Relaxed point defects in WFeSi (Pnma)

Each is one defect in a periodic cell, named by the atoms that it adds and removes. Nearby atoms may have rearranged, and its site needn't be the most stable one. Unless it was free, the lattice is the bulk crystal's, which may come from another functional.

Cu in place of one W atom (CuFe24Si24W23, net moment 1 μB), relaxed in r2SCAN:
72
Lattice="-6.2385 0 7.2781 -6.2385 0 -7.2781 0 -10.1931 0" pbc="T T T"
W -6.43 -7.601 -4.85
W -6.43 -0.893 -4.85
W -6.452 -4.247 -4.818
Si -4.617 -9.344 -4.604
Si -4.566 -5.927 -4.604
Si -4.566 -2.568 -4.604
Fe -8.467 -9.344 -4.089
Fe -8.503 -5.948 -4.085
Fe -8.503 -2.546 -4.085
Fe -3.995 -7.642 -3.186
Fe -3.975 -4.247 -3.16
Fe -3.995 -0.852 -3.186
Si -7.828 -7.671 -2.655
Si -7.828 -0.823 -2.655
Si -7.942 -4.247 -2.641
Cu -6.039 -9.344 -2.541
W -6.037 -5.878 -2.434
W -6.037 -2.616 -2.434
W -9.197 -9.344 -1.198
W -2.868 -9.344 -1.151
W -9.148 -5.975 -1.188
W -2.936 -5.967 -1.19
W -9.148 -2.519 -1.188
W -2.936 -2.527 -1.19
Si -4.821 -7.701 -1.045
Si -11.036 -7.635 -0.97
Si -11.004 -4.247 -0.989
Si -11.036 -0.86 -0.97
Si -4.821 -0.794 -1.045
Si -4.784 -4.247 -0.921
Fe -7.101 -7.656 -0.452
Fe -0.864 -7.63 -0.452
Fe -0.867 -4.247 -0.45
Fe -0.864 -0.864 -0.452
Fe -7.101 -0.838 -0.452
Fe -7.105 -4.247 -0.43
Fe -11.603 -9.344 0.441
Fe -5.368 -9.344 0.458
Fe -5.37 -6.002 0.453
Fe -11.616 -5.923 0.457
Fe -11.616 -2.571 0.457
Fe -5.37 -2.492 0.453
Si -7.714 -9.344 0.956
Si -1.412 -9.344 0.997
Si -7.685 -5.962 0.98
Si -1.466 -5.945 0.981
Si -7.685 -2.532 0.98
Si -1.466 -2.549 0.981
W -3.328 -7.66 1.163
W -9.572 -7.642 1.202
W -9.544 -4.247 1.19
W -3.326 -4.247 1.201
W -9.572 -0.852 1.202
W -3.328 -0.834 1.163
W -6.443 -7.674 2.444
W -6.436 -4.247 2.442
W -6.443 -0.82 2.444
Si -4.552 -9.344 2.684
Si -4.579 -5.955 2.657
Si -4.579 -2.539 2.657
Fe -8.525 -9.344 3.188
Fe -8.487 -5.928 3.184
Fe -8.487 -2.566 3.184
Fe -3.961 -7.636 4.099
Fe -3.987 -4.247 4.088
Fe -3.961 -0.858 4.099
Si -7.912 -7.642 4.609
Si -7.905 -4.247 4.633
Si -7.912 -0.852 4.609
W -6.038 -9.344 4.833
W -6.038 -5.941 4.825
W -6.038 -2.553 4.825

Cu in place of one Fe atom (CuFe23Si24W24, net moment 1.9 μB), relaxed in r2SCAN:
72
Lattice="-6.2385 0 7.2781 -6.2385 0 -7.2781 0 -10.1931 0" pbc="T T T"
W -6.426 -7.638 -4.825
W -6.433 -4.245 -4.829
W -6.425 -0.853 -4.825
Si -4.557 -9.342 -4.605
Si -4.562 -5.94 -4.615
Si -4.561 -2.551 -4.615
Fe -8.49 -9.343 -4.094
Fe -8.489 -5.943 -4.096
Fe -8.49 -2.547 -4.095
Fe -3.979 -7.637 -3.178
Fe -3.989 -4.245 -3.182
Fe -3.98 -0.854 -3.178
Si -7.913 -7.644 -2.668
Si -7.898 -4.245 -2.67
Si -7.911 -0.846 -2.667
W -6.043 -9.34 -2.448
W -6.038 -5.954 -2.45
W -6.038 -2.537 -2.45
W -9.186 -9.342 -1.204
W -2.903 -9.342 -1.184
W -9.15 -5.929 -1.199
W -2.922 -5.945 -1.189
W -9.149 -2.562 -1.199
W -2.923 -2.545 -1.189
Si -4.783 -7.65 -0.975
Si -11.026 -7.615 -0.961
Si -11.023 -4.245 -0.995
Si -4.792 -4.245 -0.975
Si -11.025 -0.876 -0.961
Si -4.785 -0.84 -0.975
Fe -7.107 -7.648 -0.457
Fe -0.858 -7.626 -0.453
Fe -7.096 -4.246 -0.455
Fe -0.873 -4.245 -0.46
Fe -0.858 -0.865 -0.454
Fe -7.107 -0.841 -0.456
Cu -11.599 -9.342 0.46
Fe -5.372 -9.341 0.462
Fe -5.376 -5.954 0.455
Fe -11.608 -5.909 0.458
Fe -11.608 -2.58 0.458
Fe -5.376 -2.537 0.454
Si -7.701 -9.341 0.976
Si -1.44 -9.342 0.977
Si -7.686 -5.946 0.977
Si -1.446 -5.941 0.982
Si -7.685 -2.545 0.976
Si -1.446 -2.549 0.982
W -9.545 -7.628 1.207
W -3.311 -7.641 1.191
W -9.548 -4.246 1.186
W -3.318 -4.245 1.185
W -9.544 -0.862 1.208
W -3.312 -0.85 1.191
W -6.439 -4.246 2.448
W -6.433 -7.65 2.452
W -6.434 -0.838 2.451
Si -4.558 -9.342 2.674
Si -4.567 -5.944 2.657
Si -4.569 -2.546 2.656
Fe -8.482 -9.342 3.193
Fe -8.486 -5.946 3.19
Fe -8.485 -2.545 3.189
Fe -3.987 -7.631 4.097
Fe -3.98 -4.244 4.083
Fe -3.986 -0.861 4.097
Si -7.897 -7.644 4.623
Si -7.916 -4.245 4.615
Si -7.898 -0.847 4.623
W -6.01 -9.343 4.844
W -6.042 -5.932 4.822
W -6.042 -2.557 4.822

Cu in place of one Si atom (CuFe24Si23W24, net moment 0.8 μB), relaxed in r2SCAN:
72
Lattice="-6.2385 0 7.2781 -6.2385 0 -7.2781 0 -10.1931 0" pbc="T T T"
W -6.432 -7.635 -4.832
W -6.433 -4.243 -4.829
W -6.431 -0.858 -4.831
Si -4.574 -9.342 -4.624
Si -4.561 -5.94 -4.618
Si -4.558 -2.551 -4.618
Fe -8.491 -9.345 -4.101
Fe -8.49 -5.919 -4.098
Fe -8.49 -2.569 -4.098
Fe -3.983 -7.645 -3.183
Fe -3.978 -4.246 -3.185
Fe -3.984 -0.844 -3.183
Si -7.915 -7.639 -2.688
Si -7.912 -0.852 -2.684
Si -7.894 -4.245 -2.647
W -6.03 -5.952 -2.458
W -6.028 -2.541 -2.458
W -6.047 -9.34 -2.442
W -9.132 -9.343 -1.163
W -2.904 -9.342 -1.182
W -9.145 -5.945 -1.188
W -2.92 -5.936 -1.187
W -2.921 -2.554 -1.188
W -9.145 -2.544 -1.188
Si -11.024 -7.641 -0.986
Si -4.769 -7.646 -0.98
Si -11.009 -4.245 -0.977
Si -4.797 -4.246 -0.973
Si -11.025 -0.85 -0.984
Si -4.77 -0.844 -0.98
Fe -7.087 -7.647 -0.492
Fe -0.852 -4.245 -0.451
Fe -7.086 -0.842 -0.489
Fe -0.86 -7.641 -0.45
Fe -7.1 -4.246 -0.44
Fe -0.86 -0.849 -0.45
Fe -11.604 -9.341 0.448
Fe -5.361 -9.341 0.462
Fe -5.37 -5.961 0.457
Fe -11.609 -5.936 0.455
Fe -11.608 -2.555 0.456
Fe -5.371 -2.53 0.456
Cu -7.722 -9.339 1.008
Si -1.436 -9.342 0.979
Si -7.688 -5.977 0.98
Si -1.453 -5.942 0.977
Si -7.688 -2.515 0.98
Si -1.453 -2.548 0.976
W -3.314 -7.654 1.198
W -9.59 -7.64 1.188
W -9.537 -4.247 1.19
W -3.327 -4.245 1.195
W -9.588 -0.849 1.188
W -3.314 -0.836 1.198
W -6.437 -4.246 2.435
W -6.432 -7.642 2.463
W -6.434 -0.847 2.462
Si -4.581 -9.342 2.677
Si -4.568 -5.948 2.669
Si -4.57 -2.542 2.668
Fe -8.512 -9.341 3.234
Fe -8.486 -5.947 3.186
Fe -8.485 -2.544 3.186
Fe -3.977 -7.644 4.095
Fe -3.979 -4.244 4.095
Fe -3.976 -0.848 4.096
Si -7.901 -7.631 4.628
Si -7.904 -4.245 4.614
Si -7.903 -0.859 4.627
W -6.043 -9.343 4.829
W -6.033 -5.936 4.83
W -6.034 -2.553 4.83
